Relaxed structures: CsKLi2ZrSe4

In CsKLi2ZrSe4, every Se atom was replaced by S or Te. Each began in the structure of CsKLi2ZrSe4, and the atoms and the lattice relaxed within its symmetry.

CsKLi2ZrSe4 (P2), relaxed in r2SCAN+SOC (our DFT code):
{"group": "P2", "cell": {"a": 6.338, "b": 6.304, "c": 7.521, "beta": 111.7}, "sites": [["Cs", "1b", 0, 0.2716, 0.5], ["K", "1d", 0.5, 0.7599, 0.5], ["Li", "1a", 0, 0.9935, 0], ["Li", "1c", 0.5, 0.4962, 0], ["Se", "2e", 0.179, 0.7619, 0.7978], ["Se", "2e", 0.3551, 0.2295, 0.2012], ["Zr", "1c", 0.5, 0.9961, 0]]}

CsKLi2ZrSe4 (P2), relaxed in MS1 (VASP):
{"group": "P2", "cell": {"a": 6.364, "b": 6.337, "c": 7.599, "beta": 111.17}, "sites": [["Cs", "1b", 0, 0.272, 0.5], ["K", "1d", 0.5, 0.7682, 0.5], ["Li", "1a", 0, 0.9929, 0], ["Li", "1c", 0.5, 0.4946, 0], ["Se", "2e", 0.1827, 0.7614, 0.8011], ["Se", "2e", 0.3528, 0.2274, 0.1977], ["Zr", "1c", 0.5, 0.9947, 0]]}

CsKLi2ZrSe4 (P2), relaxed in HSE06 (our DFT code):
{"group": "P2", "cell": {"a": 6.358, "b": 6.328, "c": 7.542, "beta": 111.19}, "sites": [["Cs", "1b", 0, 0.2722, 0.5], ["K", "1d", 0.5, 0.7715, 0.5], ["Li", "1a", 0, 0.9913, 0], ["Li", "1c", 0.5, 0.4947, 0], ["Se", "2e", 0.1835, 0.7616, 0.7993], ["Se", "2e", 0.353, 0.2264, 0.1987], ["Zr", "1c", 0.5, 0.9944, 0]]}

CsKLi2ZrS4 (P2), relaxed in PBEsol (our DFT code):
{"group": "P2", "cell": {"a": 6.054, "b": 6.014, "c": 7.132, "beta": 111.62}, "sites": [["Cs", "1b", 0, 0.2753, 0.5], ["K", "1d", 0.5, 0.7544, 0.5], ["Li", "1a", 0, 0.993, 0], ["Li", "1c", 0.5, 0.4966, 0], ["S", "2e", 0.1826, 0.7632, 0.8002], ["S", "2e", 0.3544, 0.2287, 0.1991], ["Zr", "1c", 0.5, 0.9968, 0]]}

CsKLi2ZrS4 (P2), relaxed in r2SCAN+SOC (our DFT code):
{"group": "P2", "cell": {"a": 6.122, "b": 6.079, "c": 7.248, "beta": 111.28}, "sites": [["Cs", "1b", 0, 0.2765, 0.5], ["K", "1d", 0.5, 0.7545, 0.5], ["Li", "1a", 0, 0.9924, 0], ["Li", "1c", 0.5, 0.4965, 0], ["S", "2e", 0.1864, 0.7644, 0.8031], ["S", "2e", 0.3536, 0.2273, 0.196], ["Zr", "1c", 0.5, 0.9967, 0]]}

CsKLi2ZrS4 (P2), relaxed in MS1 (VASP):
{"group": "P2", "cell": {"a": 6.141, "b": 6.096, "c": 7.32, "beta": 110.79}, "sites": [["Cs", "1b", 0, 0.276, 0.5], ["K", "1d", 0.5, 0.7603, 0.5], ["Li", "1a", 0, 0.9898, 0], ["Li", "1c", 0.5, 0.4979, 0], ["S", "2e", 0.1898, 0.7639, 0.8061], ["S", "2e", 0.3511, 0.2259, 0.1929], ["Zr", "1c", 0.5, 0.9965, 0]]}

CsKLi2ZrS4 (P2), relaxed in HSE06 (our DFT code):
{"group": "P2", "cell": {"a": 6.142, "b": 6.103, "c": 7.272, "beta": 110.57}, "sites": [["Cs", "1b", 0, 0.2787, 0.5], ["K", "1d", 0.5, 0.7697, 0.5], ["Li", "1a", 0, 0.9893, 0], ["Li", "1c", 0.5, 0.4944, 0], ["S", "2e", 0.192, 0.7637, 0.8047], ["S", "2e", 0.3507, 0.223, 0.1933], ["Zr", "1c", 0.5, 0.9944, 0]]}

CsKLi2ZrTe4 (P2), relaxed in PBEsol (our DFT code):
{"group": "P2", "cell": {"a": 6.615, "b": 6.595, "c": 7.848, "beta": 112.78}, "sites": [["Cs", "1b", 0, 0.262, 0.5], ["K", "1d", 0.5, 0.7602, 0.5], ["Li", "1a", 0, 0.9973, 0], ["Li", "1c", 0.5, 0.4971, 0], ["Te", "2e", 0.1615, 0.7564, 0.7876], ["Te", "2e", 0.3585, 0.2371, 0.2127], ["Zr", "1c", 0.5, 0.9964, 0]]}

CsKLi2ZrTe4 (P2), relaxed in r2SCAN+SOC (our DFT code):
{"group": "P2", "cell": {"a": 6.727, "b": 6.704, "c": 8.036, "beta": 112.2}, "sites": [["Cs", "1b", 0, 0.2631, 0.5], ["K", "1d", 0.5, 0.7654, 0.5], ["Li", "1a", 0, 0.9953, 0], ["Li", "1c", 0.5, 0.4965, 0], ["Te", "2e", 0.1685, 0.7581, 0.7911], ["Te", "2e", 0.3569, 0.2339, 0.208], ["Zr", "1c", 0.5, 0.9958, 0]]}

CsKLi2ZrTe4 (P2), relaxed in MS1 (VASP):
{"group": "P2", "cell": {"a": 6.758, "b": 6.725, "c": 8.112, "beta": 111.69}, "sites": [["Cs", "1b", 0, 0.2645, 0.5], ["K", "1d", 0.5, 0.7731, 0.5], ["Li", "1a", 0, 0.9992, 0], ["Li", "1c", 0.5, 0.4898, 0], ["Te", "2e", 0.1719, 0.7578, 0.7953], ["Te", "2e", 0.356, 0.232, 0.2053], ["Zr", "1c", 0.5, 0.9938, 0]]}

CsKLi2ZrTe4 (P2), relaxed in HSE06 (our DFT code):
{"group": "P2", "cell": {"a": 6.733, "b": 6.711, "c": 8.029, "beta": 111.89}, "sites": [["Cs", "1b", 0, 0.2635, 0.5], ["K", "1d", 0.5, 0.7711, 0.5], ["Li", "1a", 0, 0.9943, 0], ["Li", "1c", 0.5, 0.4957, 0], ["Te", "2e", 0.1718, 0.7582, 0.7925], ["Te", "2e", 0.3557, 0.232, 0.2062], ["Zr", "1c", 0.5, 0.9949, 0]]}

CsKLi2ZrTe4 (P2), held on the lattice of CsKLi2ZrSe4, relaxed in r2SCAN (our DFT code):
{"group": "P2", "cell": {"a": 6.339, "b": 6.304, "c": 7.521, "beta": 111.69}, "sites": [["Cs", "1b", 0, 0.2555, 0.5], ["K", "1d", 0.5, 0.7468, 0.5], ["Li", "1a", 0, 0.0093, 0], ["Li", "1c", 0.5, 0.4988, 0], ["Te", "2e", 0.148, 0.7471, 0.7869], ["Te", "2e", 0.3543, 0.2501, 0.2199], ["Zr", "1c", 0.5, 0.9953, 0]]}

CsKLi2ZrTe4 (P2), held on the lattice of CsKLi2ZrSe4, relaxed in PBEsol (our DFT code):
{"group": "P2", "cell": {"a": 6.26, "b": 6.229, "c": 7.386, "beta": 112.17}, "sites": [["Cs", "1b", 0, 0.2535, 0.5], ["K", "1d", 0.5, 0.7482, 0.5], ["Li", "1a", 0, 0.0109, 0], ["Li", "1c", 0.5, 0.4987, 0], ["Te", "2e", 0.1419, 0.7445, 0.7847], ["Te", "2e", 0.3554, 0.2524, 0.2234], ["Zr", "1c", 0.5, 0.9949, 0]]}

CsKLi2ZrTe4 (P2), held on the lattice of CsKLi2ZrSe4, relaxed in r2SCAN+SOC (our DFT code):
{"group": "P2", "cell": {"a": 6.339, "b": 6.304, "c": 7.521, "beta": 111.7}, "sites": [["Cs", "1b", 0, 0.2554, 0.5], ["K", "1d", 0.5, 0.7469, 0.5], ["Li", "1a", 0, 0.0093, 0], ["Li", "1c", 0.5, 0.4988, 0], ["Te", "2e", 0.1479, 0.747, 0.7869], ["Te", "2e", 0.3543, 0.2502, 0.2199], ["Zr", "1c", 0.5, 0.9953, 0]]}

CsKLi2ZrTe4 (P2), held on the lattice of CsKLi2ZrSe4, relaxed in MS1 (VASP):
{"group": "P2", "cell": {"a": 6.364, "b": 6.338, "c": 7.599, "beta": 111.17}, "sites": [["Cs", "1b", 0, 0.2562, 0.5], ["K", "1d", 0.5, 0.7483, 0.5], ["Li", "1a", 0, 0.0107, 0], ["Li", "1c", 0.5, 0.4965, 0], ["Te", "2e", 0.1517, 0.7483, 0.7903], ["Te", "2e", 0.3544, 0.2484, 0.2183], ["Zr", "1c", 0.5, 0.995, 0]]}

CsKLi2ZrTe4 (P2), held on the lattice of CsKLi2ZrSe4, relaxed in HSE06 (our DFT code):
{"group": "P2", "cell": {"a": 6.357, "b": 6.326, "c": 7.544, "beta": 111.25}, "sites": [["Cs", "1b", 0, 0.2562, 0.5], ["K", "1d", 0.5, 0.7478, 0.5], ["Li", "1a", 0, 0.0098, 0], ["Li", "1c", 0.5, 0.4983, 0], ["Te", "2e", 0.152, 0.7484, 0.7886], ["Te", "2e", 0.3545, 0.2481, 0.2192], ["Zr", "1c", 0.5, 0.995, 0]]}
